Relaxed structures from a DFT study of the reaction B(CH3)3(g) → B(CH3)2* + CH3* (dissociative adsorption) at two neighbouring atoms of a step's edge (bare C and bare C) on otherwise H-covered 4H-SiC(0001) with bilayer steps

They can include metastable forms and reference structures, such as a clean host or a free molecule. Learned potentials proposed many of the starting structures, and made any amorphous part.

A slab (BC83H71Si80, net moment 2 μB), relaxed in r2SCAN+rVV10 with the first 96 atoms held:
235
Lattice="12.2996 0 0 0 21.3035 0 0 0 25" pbc="T T F"
H 0 1.775 6
H 3.075 1.775 6
H 6.15 1.775 6
H 9.225 1.775 6
H 1.537 4.438 6
H 4.612 4.438 6
H 7.687 4.438 6
H 10.762 4.438 6
H 0 7.101 6
H 3.075 7.101 6
H 6.15 7.101 6
H 9.225 7.101 6
H 1.537 9.764 6
H 4.612 9.764 6
H 7.687 9.764 6
H 10.762 9.764 6
H 0 12.427 6
H 3.075 12.427 6
H 6.15 12.427 6
H 9.225 12.427 6
H 1.537 15.09 6
H 4.612 15.09 6
H 7.687 15.09 6
H 10.762 15.09 6
H 0 17.753 6
H 3.075 17.753 6
H 6.15 17.753 6
H 9.225 17.753 6
H 1.537 20.416 6
H 4.612 20.416 6
H 7.687 20.416 6
H 10.762 20.416 6
C 0 1.775 7.08
C 3.075 1.775 7.08
C 6.15 1.775 7.08
C 9.225 1.775 7.08
C 1.537 4.438 7.08
C 4.612 4.438 7.08
C 7.687 4.438 7.08
C 10.762 4.438 7.08
C 0 7.101 7.08
C 3.075 7.101 7.08
C 6.15 7.101 7.08
C 9.225 7.101 7.08
C 1.537 9.764 7.08
C 4.612 9.764 7.08
C 7.687 9.764 7.08
C 10.762 9.764 7.08
C 0 12.427 7.08
C 3.075 12.427 7.08
C 6.15 12.427 7.08
C 9.225 12.427 7.08
C 1.537 15.09 7.08
C 4.612 15.09 7.08
C 7.687 15.09 7.08
C 10.762 15.09 7.08
C 0 17.753 7.08
C 3.075 17.753 7.08
C 6.15 17.753 7.08
C 9.225 17.753 7.08
C 1.537 20.416 7.08
C 4.612 20.416 7.08
C 7.687 20.416 7.08
C 10.762 20.416 7.08
Si 0 0 7.707
Si 3.075 0 7.707
Si 6.15 0 7.707
Si 9.225 0 7.707
Si 1.537 2.663 7.707
Si 4.612 2.663 7.707
Si 7.687 2.663 7.707
Si 10.762 2.663 7.707
Si 0 5.326 7.707
Si 3.075 5.326 7.707
Si 6.15 5.326 7.707
Si 9.225 5.326 7.707
Si 1.537 7.989 7.707
Si 4.612 7.989 7.707
Si 7.687 7.989 7.707
Si 10.762 7.989 7.707
Si 0 10.652 7.707
Si 3.075 10.652 7.707
Si 6.15 10.652 7.707
Si 9.225 10.652 7.707
Si 1.537 13.315 7.707
Si 4.612 13.315 7.707
Si 7.687 13.315 7.707
Si 10.762 13.315 7.707
Si 0 15.978 7.707
Si 3.075 15.978 7.707
Si 6.15 15.978 7.707
Si 9.225 15.978 7.707
Si 1.537 18.641 7.707
Si 4.612 18.641 7.707
Si 7.687 18.641 7.707
Si 10.762 18.641 7.707
C 0 0.006 9.546
C 3.075 0.007 9.546
C 6.15 0.007 9.546
C 9.225 0.007 9.546
C 1.537 2.65 9.579
C 10.762 2.65 9.579
C 4.612 2.65 9.579
C 7.687 2.651 9.579
C 0 5.298 9.602
C 3.074 5.298 9.603
C 6.15 5.298 9.604
C 9.225 5.298 9.603
C 1.538 7.97 9.604
C 4.612 7.962 9.6
C 7.687 7.963 9.599
C 10.762 7.97 9.604
C 0 10.645 9.609
C 3.073 10.646 9.606
C 6.15 10.647 9.603
C 9.227 10.646 9.606
C 1.538 13.32 9.596
C 4.613 13.32 9.596
C 7.687 13.32 9.597
C 10.761 13.32 9.596
C 0 15.994 9.6
C 3.075 15.994 9.6
C 6.15 15.994 9.6
C 9.224 15.994 9.6
C 1.538 18.677 9.649
C 4.613 18.677 9.649
C 7.687 18.677 9.649
C 10.762 18.677 9.649
Si 0 1.756 10.172
Si 3.075 1.757 10.172
Si 6.15 1.757 10.172
Si 9.225 1.757 10.172
Si 1.537 4.401 10.231
Si 4.612 4.401 10.232
Si 7.688 4.402 10.232
Si 10.763 4.401 10.231
Si 0 7.067 10.235
Si 3.073 7.067 10.238
Si 6.15 7.068 10.24
Si 9.226 7.068 10.238
Si 1.538 9.746 10.245
Si 10.762 9.746 10.245
Si 4.612 9.755 10.229
Si 7.687 9.755 10.229
Si 0 12.43 10.207
Si 3.076 12.429 10.212
Si 6.15 12.427 10.215
Si 9.224 12.429 10.212
Si 1.538 15.1 10.214
Si 4.613 15.099 10.215
Si 7.687 15.099 10.215
Si 10.762 15.1 10.214
Si 0 17.771 10.245
Si 3.075 17.771 10.245
Si 6.15 17.771 10.245
Si 9.225 17.771 10.245
Si 1.538 20.496 10.257
Si 4.613 20.497 10.257
Si 7.687 20.497 10.257
Si 10.762 20.496 10.257
H 6.149 12.436 11.704
H 9.222 12.45 11.703
H 0 12.463 11.699
H 3.077 12.45 11.702
H 1.538 15.093 11.705
H 4.614 15.093 11.705
H 7.686 15.094 11.705
H 10.762 15.093 11.705
H 0 17.736 11.736
H 3.075 17.736 11.736
H 6.15 17.735 11.736
H 9.225 17.736 11.736
C 0 1.586 12.048
C 3.075 1.587 12.048
C 6.15 1.589 12.048
C 9.225 1.587 12.048
C 1.536 4.292 12.118
C 4.611 4.294 12.12
C 7.689 4.294 12.12
C 10.764 4.292 12.118
C 0 6.994 12.123
C 3.067 6.989 12.129
C 6.15 6.982 12.133
C 9.232 6.989 12.129
C 4.608 9.502 12.058
C 7.692 9.503 12.058
C 1.533 9.644 12.122
C 10.767 9.644 12.122
Si 1.538 0.518 12.346
Si 4.613 0.52 12.347
Si 7.687 0.52 12.347
Si 10.762 0.518 12.347
H 1.53 10.659 12.544
H 10.77 10.659 12.544
Si 0 3.36 12.72
Si 3.074 3.362 12.721
Si 6.15 3.364 12.721
Si 9.226 3.362 12.72
Si 1.531 6.082 12.739
Si 4.606 6.084 12.744
Si 7.694 6.084 12.744
Si 10.769 6.082 12.74
Si 0 8.772 12.753
Si 3.062 8.78 12.762
Si 6.15 8.789 12.767
Si 9.237 8.781 12.761
H 4.584 11.531 13.71
H 7.713 11.564 13.729
H 1.538 21.201 13.698
H 4.613 21.203 13.699
H 7.687 21.204 13.699
H 10.762 21.202 13.698
H 4.773 13.244 13.99
H 7.449 13.274 13.969
H 0 3.348 14.21
H 3.073 3.35 14.211
H 6.15 3.352 14.211
H 9.227 3.35 14.211
H 1.528 6.089 14.231
H 4.603 6.09 14.235
H 7.696 6.09 14.235
H 10.772 6.088 14.231
H 0 8.771 14.243
H 3.086 8.792 14.251
H 6.15 8.811 14.255
H 9.214 8.793 14.251
C 4.769 12.278 14.5
C 7.488 12.32 14.5
B 6.135 11.868 15.152
H 3.91 12.219 15.173
H 8.342 12.312 15.182
C 6.151 10.947 16.418
H 5.269 10.313 16.528
H 7.053 10.341 16.526
H 6.142 11.629 17.283

A slab (BC83H71Si80, net moment 2 μB), relaxed in r2SCAN+rVV10 with the first 96 atoms held:
235
Lattice="12.2996 0 0 0 21.3035 0 0 0 25" pbc="T T F"
H 0 1.775 6
H 3.075 1.775 6
H 6.15 1.775 6
H 9.225 1.775 6
H 1.537 4.438 6
H 4.612 4.438 6
H 7.687 4.438 6
H 10.762 4.438 6
H 0 7.101 6
H 3.075 7.101 6
H 6.15 7.101 6
H 9.225 7.101 6
H 1.537 9.764 6
H 4.612 9.764 6
H 7.687 9.764 6
H 10.762 9.764 6
H 0 12.427 6
H 3.075 12.427 6
H 6.15 12.427 6
H 9.225 12.427 6
H 1.537 15.09 6
H 4.612 15.09 6
H 7.687 15.09 6
H 10.762 15.09 6
H 0 17.753 6
H 3.075 17.753 6
H 6.15 17.753 6
H 9.225 17.753 6
H 1.537 20.416 6
H 4.612 20.416 6
H 7.687 20.416 6
H 10.762 20.416 6
C 0 1.775 7.08
C 3.075 1.775 7.08
C 6.15 1.775 7.08
C 9.225 1.775 7.08
C 1.537 4.438 7.08
C 4.612 4.438 7.08
C 7.687 4.438 7.08
C 10.762 4.438 7.08
C 0 7.101 7.08
C 3.075 7.101 7.08
C 6.15 7.101 7.08
C 9.225 7.101 7.08
C 1.537 9.764 7.08
C 4.612 9.764 7.08
C 7.687 9.764 7.08
C 10.762 9.764 7.08
C 0 12.427 7.08
C 3.075 12.427 7.08
C 6.15 12.427 7.08
C 9.225 12.427 7.08
C 1.537 15.09 7.08
C 4.612 15.09 7.08
C 7.687 15.09 7.08
C 10.762 15.09 7.08
C 0 17.753 7.08
C 3.075 17.753 7.08
C 6.15 17.753 7.08
C 9.225 17.753 7.08
C 1.537 20.416 7.08
C 4.612 20.416 7.08
C 7.687 20.416 7.08
C 10.762 20.416 7.08
Si 0 0 7.707
Si 3.075 0 7.707
Si 6.15 0 7.707
Si 9.225 0 7.707
Si 1.537 2.663 7.707
Si 4.612 2.663 7.707
Si 7.687 2.663 7.707
Si 10.762 2.663 7.707
Si 0 5.326 7.707
Si 3.075 5.326 7.707
Si 6.15 5.326 7.707
Si 9.225 5.326 7.707
Si 1.537 7.989 7.707
Si 4.612 7.989 7.707
Si 7.687 7.989 7.707
Si 10.762 7.989 7.707
Si 0 10.652 7.707
Si 3.075 10.652 7.707
Si 6.15 10.652 7.707
Si 9.225 10.652 7.707
Si 1.537 13.315 7.707
Si 4.612 13.315 7.707
Si 7.687 13.315 7.707
Si 10.762 13.315 7.707
Si 0 15.978 7.707
Si 3.075 15.978 7.707
Si 6.15 15.978 7.707
Si 9.225 15.978 7.707
Si 1.537 18.641 7.707
Si 4.612 18.641 7.707
Si 7.687 18.641 7.707
Si 10.762 18.641 7.707
C 0 0.006 9.546
C 3.075 0.006 9.546
C 6.15 0.007 9.546
C 9.225 0.006 9.546
C 1.537 2.65 9.578
C 10.762 2.65 9.579
C 4.612 2.65 9.579
C 7.687 2.65 9.579
C 0 5.298 9.602
C 3.074 5.298 9.603
C 6.15 5.298 9.603
C 9.225 5.298 9.603
C 1.537 7.97 9.604
C 4.612 7.962 9.599
C 7.687 7.963 9.6
C 10.762 7.97 9.604
C 0 10.645 9.609
C 3.073 10.646 9.606
C 6.15 10.647 9.604
C 9.226 10.646 9.607
C 1.539 13.32 9.597
C 4.613 13.32 9.596
C 7.687 13.32 9.597
C 10.762 13.32 9.596
C 0 15.994 9.6
C 3.076 15.994 9.601
C 6.15 15.995 9.599
C 9.225 15.995 9.599
C 1.538 18.677 9.649
C 4.613 18.677 9.65
C 7.687 18.677 9.649
C 10.762 18.677 9.649
Si 0 1.756 10.172
Si 3.075 1.756 10.172
Si 6.15 1.757 10.172
Si 9.225 1.756 10.172
Si 1.537 4.4 10.231
Si 4.612 4.401 10.232
Si 7.688 4.401 10.232
Si 10.763 4.401 10.231
Si 0 7.067 10.235
Si 3.073 7.067 10.238
Si 6.15 7.067 10.24
Si 9.226 7.067 10.238
Si 1.537 9.746 10.245
Si 10.762 9.746 10.245
Si 4.612 9.754 10.229
Si 7.687 9.754 10.234
Si 0 12.43 10.207
Si 3.077 12.429 10.212
Si 6.149 12.427 10.213
Si 9.223 12.429 10.212
Si 1.538 15.1 10.215
Si 4.614 15.099 10.215
Si 7.688 15.101 10.214
Si 10.762 15.1 10.214
Si 0 17.771 10.245
Si 3.075 17.771 10.245
Si 6.15 17.771 10.245
Si 9.225 17.771 10.245
Si 1.538 20.496 10.257
Si 4.613 20.496 10.257
Si 7.687 20.496 10.257
Si 10.762 20.496 10.257
H 6.146 12.436 11.702
H 9.22 12.449 11.703
H 0.002 12.463 11.698
H 3.084 12.45 11.704
H 1.538 15.093 11.705
H 4.616 15.092 11.706
H 7.69 15.103 11.703
H 10.761 15.093 11.705
H 0 17.736 11.736
H 3.075 17.736 11.736
H 6.15 17.734 11.736
H 9.225 17.735 11.736
C 0 1.586 12.048
C 3.075 1.587 12.048
C 6.15 1.589 12.048
C 9.225 1.587 12.048
C 1.536 4.292 12.118
C 4.611 4.293 12.119
C 7.689 4.294 12.12
C 10.763 4.292 12.118
C 0 6.994 12.123
C 3.067 6.988 12.128
C 6.15 6.981 12.13
C 9.231 6.989 12.127
C 4.607 9.501 12.058
C 7.689 9.508 12.068
C 1.532 9.644 12.122
C 10.766 9.644 12.121
Si 1.538 0.518 12.346
Si 4.613 0.519 12.347
Si 7.687 0.519 12.347
Si 10.762 0.518 12.346
H 1.531 10.659 12.544
H 10.77 10.659 12.543
Si 0 3.36 12.72
Si 3.073 3.362 12.72
Si 6.15 3.364 12.721
Si 9.226 3.362 12.72
Si 1.531 6.082 12.739
Si 4.606 6.084 12.742
Si 7.693 6.084 12.742
Si 10.768 6.082 12.739
Si 0 8.772 12.752
Si 3.061 8.78 12.761
Si 6.147 8.785 12.771
Si 9.238 8.779 12.762
H 7.088 13.677 13.561
H 5.147 11.524 13.723
H 1.538 21.2 13.698
H 4.613 21.203 13.698
H 7.687 21.204 13.699
H 10.762 21.201 13.698
H 0 3.348 14.21
H 3.073 3.35 14.211
H 9.227 3.35 14.211
H 6.15 3.352 14.211
H 1.528 6.088 14.23
H 4.604 6.09 14.234
H 7.696 6.091 14.234
H 10.77 6.089 14.23
H -0.001 8.772 14.243
H 3.079 8.788 14.25
H 6.137 8.786 14.258
H 9.227 8.778 14.251
H 8.571 12.983 14.262
C 7.53 13.253 14.464
H 4.664 12.867 14.704
C 5.194 11.91 14.753
B 6.706 12.1 15.133
H 7.582 14.068 15.201
H 4.632 11.22 15.385
H 7.628 10.212 15.598
C 7.404 11.136 16.151
H 8.355 11.496 16.548
H 6.759 10.824 16.975

A slab (BC83H71Si80), relaxed in r2SCAN+rVV10 with the first 96 atoms held:
235
Lattice="12.2996 0 0 0 21.3035 0 0 0 25" pbc="T T F"
H 0 1.775 6
H 3.075 1.775 6
H 6.15 1.775 6
H 9.225 1.775 6
H 1.537 4.438 6
H 4.612 4.438 6
H 7.687 4.438 6
H 10.762 4.438 6
H 0 7.101 6
H 3.075 7.101 6
H 6.15 7.101 6
H 9.225 7.101 6
H 1.537 9.764 6
H 4.612 9.764 6
H 7.687 9.764 6
H 10.762 9.764 6
H 0 12.427 6
H 3.075 12.427 6
H 6.15 12.427 6
H 9.225 12.427 6
H 1.537 15.09 6
H 4.612 15.09 6
H 7.687 15.09 6
H 10.762 15.09 6
H 0 17.753 6
H 3.075 17.753 6
H 6.15 17.753 6
H 9.225 17.753 6
H 1.537 20.416 6
H 4.612 20.416 6
H 7.687 20.416 6
H 10.762 20.416 6
C 0 1.775 7.08
C 3.075 1.775 7.08
C 6.15 1.775 7.08
C 9.225 1.775 7.08
C 1.537 4.438 7.08
C 4.612 4.438 7.08
C 7.687 4.438 7.08
C 10.762 4.438 7.08
C 0 7.101 7.08
C 3.075 7.101 7.08
C 6.15 7.101 7.08
C 9.225 7.101 7.08
C 1.537 9.764 7.08
C 4.612 9.764 7.08
C 7.687 9.764 7.08
C 10.762 9.764 7.08
C 0 12.427 7.08
C 3.075 12.427 7.08
C 6.15 12.427 7.08
C 9.225 12.427 7.08
C 1.537 15.09 7.08
C 4.612 15.09 7.08
C 7.687 15.09 7.08
C 10.762 15.09 7.08
C 0 17.753 7.08
C 3.075 17.753 7.08
C 6.15 17.753 7.08
C 9.225 17.753 7.08
C 1.537 20.416 7.08
C 4.612 20.416 7.08
C 7.687 20.416 7.08
C 10.762 20.416 7.08
Si 0 0 7.707
Si 3.075 0 7.707
Si 6.15 0 7.707
Si 9.225 0 7.707
Si 1.537 2.663 7.707
Si 4.612 2.663 7.707
Si 7.687 2.663 7.707
Si 10.762 2.663 7.707
Si 0 5.326 7.707
Si 3.075 5.326 7.707
Si 6.15 5.326 7.707
Si 9.225 5.326 7.707
Si 1.537 7.989 7.707
Si 4.612 7.989 7.707
Si 7.687 7.989 7.707
Si 10.762 7.989 7.707
Si 0 10.652 7.707
Si 3.075 10.652 7.707
Si 6.15 10.652 7.707
Si 9.225 10.652 7.707
Si 1.537 13.315 7.707
Si 4.612 13.315 7.707
Si 7.687 13.315 7.707
Si 10.762 13.315 7.707
Si 0 15.978 7.707
Si 3.075 15.978 7.707
Si 6.15 15.978 7.707
Si 9.225 15.978 7.707
Si 1.537 18.641 7.707
Si 4.612 18.641 7.707
Si 7.687 18.641 7.707
Si 10.762 18.641 7.707
C 0.001 0.006 9.546
C 3.076 0.005 9.546
C 6.151 0.004 9.546
C 9.226 0.005 9.546
C 1.539 2.648 9.577
C 4.614 2.647 9.578
C 7.689 2.646 9.577
C 10.763 2.65 9.579
C 0.002 5.297 9.601
C 3.078 5.296 9.596
C 6.152 5.29 9.588
C 9.225 5.301 9.604
C 1.538 7.968 9.6
C 4.614 7.987 9.616
C 7.685 7.974 9.614
C 10.762 7.967 9.605
C 3.082 10.641 9.621
C 9.212 10.636 9.619
C 12.296 10.642 9.611
C 6.137 10.653 9.618
C 1.53 13.323 9.583
C 4.608 13.322 9.598
C 7.698 13.33 9.572
C 10.761 13.318 9.598
C -0.001 15.994 9.6
C 3.073 15.995 9.599
C 6.15 15.995 9.599
C 9.226 15.997 9.6
C 1.537 18.676 9.649
C 4.612 18.675 9.649
C 7.688 18.676 9.649
C 10.763 18.677 9.649
Si 0.002 1.756 10.172
Si 3.076 1.755 10.172
Si 6.151 1.754 10.171
Si 9.227 1.754 10.172
Si 1.541 4.4 10.228
Si 4.614 4.398 10.224
Si 7.688 4.396 10.226
Si 10.765 4.401 10.23
Si 0.007 7.065 10.235
Si 3.08 7.067 10.23
Si 6.141 7.056 10.212
Si 9.228 7.068 10.24
Si 1.544 9.744 10.247
Si 10.763 9.738 10.249
Si 7.648 9.752 10.218
Si 0.003 12.427 10.206
Si 3.06 12.427 10.209
Si 6.162 12.447 10.181
Si 9.22 12.434 10.187
Si 1.537 15.097 10.212
Si 4.61 15.103 10.216
Si 7.688 15.103 10.208
Si 10.762 15.102 10.215
Si 0 17.771 10.245
Si 3.074 17.77 10.245
Si 6.15 17.771 10.245
Si 9.226 17.773 10.245
Si 4.615 9.766 10.349
Si 1.538 20.496 10.257
Si 4.613 20.495 10.257
Si 7.688 20.495 10.257
Si 10.764 20.495 10.257
H 6.262 12.518 11.639
H 9.194 12.446 11.689
H 0.003 12.464 11.698
H 2.985 12.467 11.683
H 1.537 15.084 11.702
H 4.612 15.11 11.705
H 7.688 15.075 11.699
H 10.76 15.091 11.706
H 0 17.735 11.736
H 3.074 17.735 11.736
H 6.152 17.735 11.736
H 9.225 17.737 11.736
C 0.002 1.585 12.047
C 3.079 1.586 12.047
C 6.153 1.583 12.047
C 9.229 1.582 12.047
H 8.329 10.678 12.035
C 1.542 4.289 12.114
C 4.622 4.292 12.113
C 7.696 4.279 12.11
C 10.766 4.293 12.117
C 0.009 6.989 12.122
C 3.08 6.981 12.103
C 6.181 6.963 12.067
C 9.226 6.99 12.132
C 1.554 9.632 12.115
C 10.763 9.623 12.132
C 7.73 9.772 12.211
Si 1.54 0.519 12.347
Si 4.615 0.516 12.347
Si 7.69 0.515 12.346
Si 10.766 0.514 12.346
C 4.655 9.656 12.262
H 1.569 10.645 12.543
H 10.772 10.637 12.56
Si 0.006 3.361 12.718
Si 3.081 3.363 12.717
Si 6.155 3.358 12.716
Si 9.23 3.355 12.718
Si 1.552 6.081 12.73
Si 4.62 6.09 12.711
Si 7.69 6.063 12.724
Si 10.776 6.081 12.738
H 4.805 12.945 12.72
Si 6.134 8.7 12.757
Si 9.252 8.74 12.805
Si 0.024 8.766 12.753
Si 3.093 8.758 12.767
H 7.208 11.775 13.119
C 6.913 10.764 13.39
B 5.188 10.769 13.542
C 4.672 12.307 13.588
H 1.54 21.202 13.698
H 4.615 21.199 13.698
H 7.69 21.198 13.697
H 10.766 21.197 13.697
H 3.605 12.334 13.838
H 6.157 3.35 14.206
H 9.227 3.348 14.208
H 0.005 3.35 14.208
H 3.083 3.354 14.207
H 1.553 6.085 14.22
H 4.648 6.126 14.202
H 7.664 6.077 14.214
H 10.771 6.092 14.229
H 6.503 8.445 14.161
H 2.941 8.639 14.234
H 0.009 8.772 14.242
H 9.238 8.751 14.291
H 7.429 10.496 14.314
H 5.182 12.807 14.421
C 4.82 10.219 15.048
H 4.909 9.152 15.263
H 3.805 10.51 15.335
H 5.487 10.73 15.752

A slab (BC83H71Si80), relaxed in r2SCAN+rVV10 with the first 96 atoms held:
235
Lattice="12.2996 0 0 0 21.3035 0 0 0 25" pbc="T T F"
H 0 1.775 6
H 3.075 1.775 6
H 6.15 1.775 6
H 9.225 1.775 6
H 1.537 4.438 6
H 4.612 4.438 6
H 7.687 4.438 6
H 10.762 4.438 6
H 0 7.101 6
H 3.075 7.101 6
H 6.15 7.101 6
H 9.225 7.101 6
H 1.537 9.764 6
H 4.612 9.764 6
H 7.687 9.764 6
H 10.762 9.764 6
H 0 12.427 6
H 3.075 12.427 6
H 6.15 12.427 6
H 9.225 12.427 6
H 1.537 15.09 6
H 4.612 15.09 6
H 7.687 15.09 6
H 10.762 15.09 6
H 0 17.753 6
H 3.075 17.753 6
H 6.15 17.753 6
H 9.225 17.753 6
H 1.537 20.416 6
H 4.612 20.416 6
H 7.687 20.416 6
H 10.762 20.416 6
C 0 1.775 7.08
C 3.075 1.775 7.08
C 6.15 1.775 7.08
C 9.225 1.775 7.08
C 1.537 4.438 7.08
C 4.612 4.438 7.08
C 7.687 4.438 7.08
C 10.762 4.438 7.08
C 0 7.101 7.08
C 3.075 7.101 7.08
C 6.15 7.101 7.08
C 9.225 7.101 7.08
C 1.537 9.764 7.08
C 4.612 9.764 7.08
C 7.687 9.764 7.08
C 10.762 9.764 7.08
C 0 12.427 7.08
C 3.075 12.427 7.08
C 6.15 12.427 7.08
C 9.225 12.427 7.08
C 1.537 15.09 7.08
C 4.612 15.09 7.08
C 7.687 15.09 7.08
C 10.762 15.09 7.08
C 0 17.753 7.08
C 3.075 17.753 7.08
C 6.15 17.753 7.08
C 9.225 17.753 7.08
C 1.537 20.416 7.08
C 4.612 20.416 7.08
C 7.687 20.416 7.08
C 10.762 20.416 7.08
Si 0 0 7.707
Si 3.075 0 7.707
Si 6.15 0 7.707
Si 9.225 0 7.707
Si 1.537 2.663 7.707
Si 4.612 2.663 7.707
Si 7.687 2.663 7.707
Si 10.762 2.663 7.707
Si 0 5.326 7.707
Si 3.075 5.326 7.707
Si 6.15 5.326 7.707
Si 9.225 5.326 7.707
Si 1.537 7.989 7.707
Si 4.612 7.989 7.707
Si 7.687 7.989 7.707
Si 10.762 7.989 7.707
Si 0 10.652 7.707
Si 3.075 10.652 7.707
Si 6.15 10.652 7.707
Si 9.225 10.652 7.707
Si 1.537 13.315 7.707
Si 4.612 13.315 7.707
Si 7.687 13.315 7.707
Si 10.762 13.315 7.707
Si 0 15.978 7.707
Si 3.075 15.978 7.707
Si 6.15 15.978 7.707
Si 9.225 15.978 7.707
Si 1.537 18.641 7.707
Si 4.612 18.641 7.707
Si 7.687 18.641 7.707
Si 10.762 18.641 7.707
C 0.001 0.003 9.545
C 3.075 0.002 9.545
C 6.15 0.001 9.545
C 9.225 0.002 9.545
C 1.538 2.645 9.577
C 4.613 2.643 9.577
C 7.687 2.643 9.577
C 10.762 2.644 9.577
C 0 5.292 9.6
C 3.078 5.294 9.596
C 6.149 5.293 9.593
C 9.224 5.29 9.597
C 1.538 7.963 9.6
C 4.614 7.997 9.634
C 7.689 7.981 9.619
C 10.762 7.965 9.602
C 0 10.642 9.61
C 3.076 10.642 9.619
C 6.151 10.655 9.637
C 9.225 10.651 9.62
C 1.524 13.328 9.575
C 4.601 13.323 9.597
C 7.697 13.332 9.574
C 10.77 13.328 9.583
C 0 15.998 9.6
C 3.072 15.996 9.599
C 6.149 15.994 9.599
C 9.226 15.997 9.6
C 1.537 18.675 9.648
C 4.612 18.674 9.649
C 7.687 18.674 9.649
C 10.763 18.676 9.649
Si 6.15 1.749 10.171
Si 0.001 1.751 10.171
Si 3.075 1.75 10.171
Si 9.225 1.75 10.171
Si 1.539 4.396 10.227
Si 4.613 4.394 10.225
Si 7.686 4.393 10.224
Si 10.763 4.393 10.228
Si 0.001 7.061 10.232
Si 3.079 7.064 10.228
Si 6.149 7.063 10.226
Si 9.224 7.058 10.229
Si 1.539 9.739 10.243
Si 10.761 9.741 10.246
Si -0.001 12.43 10.198
Si 3.045 12.43 10.186
Si 9.235 12.446 10.187
Si 6.161 12.453 10.181
Si 1.535 15.099 10.208
Si 4.609 15.104 10.211
Si 7.689 15.102 10.209
Si 10.764 15.102 10.21
Si 0 17.772 10.244
Si 3.074 17.771 10.244
Si 6.15 17.77 10.244
Si 9.226 17.772 10.244
Si 4.614 9.79 10.345
Si 7.69 9.767 10.298
Si 1.538 20.492 10.255
Si 4.612 20.491 10.255
Si 7.687 20.491 10.255
Si 10.763 20.493 10.255
H 6.216 12.575 11.642
H 0.002 12.47 11.691
H 2.914 12.453 11.65
H 9.275 12.55 11.666
H 1.539 15.078 11.699
H 4.61 15.109 11.702
H 7.687 15.081 11.699
H 10.764 15.086 11.701
H 0 17.738 11.736
H 3.073 17.735 11.736
H 6.15 17.734 11.736
H 9.225 17.737 11.736
C 0.001 1.574 12.047
C 3.074 1.574 12.047
C 6.15 1.573 12.047
C 9.226 1.574 12.047
C 1.538 4.278 12.113
C 4.611 4.27 12.112
C 7.689 4.269 12.11
C 10.766 4.274 12.114
C 6.148 6.939 12.094
C 9.231 6.95 12.11
C 0.002 6.977 12.121
C 3.077 6.96 12.103
C 1.546 9.612 12.114
C 10.757 9.611 12.12
C 7.689 9.628 12.2
Si 1.538 0.506 12.344
Si 4.612 0.506 12.344
Si 7.688 0.506 12.344
Si 10.764 0.507 12.344
C 4.622 9.697 12.321
H 1.56 10.623 12.545
H 10.751 10.619 12.558
H 4.603 12.943 12.612
Si 0.002 3.347 12.716
Si 3.074 3.347 12.716
Si 6.15 3.345 12.716
Si 9.227 3.346 12.716
Si 1.539 6.066 12.728
Si 4.611 6.056 12.72
Si 7.689 6.053 12.723
Si 10.769 6.06 12.731
Si 9.232 8.706 12.746
Si 0.002 8.754 12.748
Si 3.055 8.709 12.776
Si 6.171 8.672 12.775
H 6.876 11.552 12.968
C 7.703 10.866 13.145
H 8.612 11.459 13.057
B 4.593 10.797 13.508
C 4.419 12.366 13.508
H 1.538 21.187 13.695
H 4.612 21.188 13.695
H 7.688 21.188 13.696
H 10.764 21.187 13.694
H 3.377 12.561 13.799
H 0.003 3.34 14.207
H 3.074 3.339 14.207
H 6.152 3.34 14.206
H 9.225 3.34 14.206
H 1.548 6.075 14.219
H 4.614 6.089 14.213
H 7.681 6.073 14.214
H 10.764 6.073 14.222
H 6.337 8.539 14.242
H 2.883 8.593 14.244
H 9.247 8.702 14.238
H 0.003 8.767 14.238
H 7.639 10.534 14.185
H 5.016 12.792 14.32
C 4.649 10.322 15.03
H 4.646 9.261 15.257
H 5.543 10.758 15.491
H 3.808 10.783 15.561
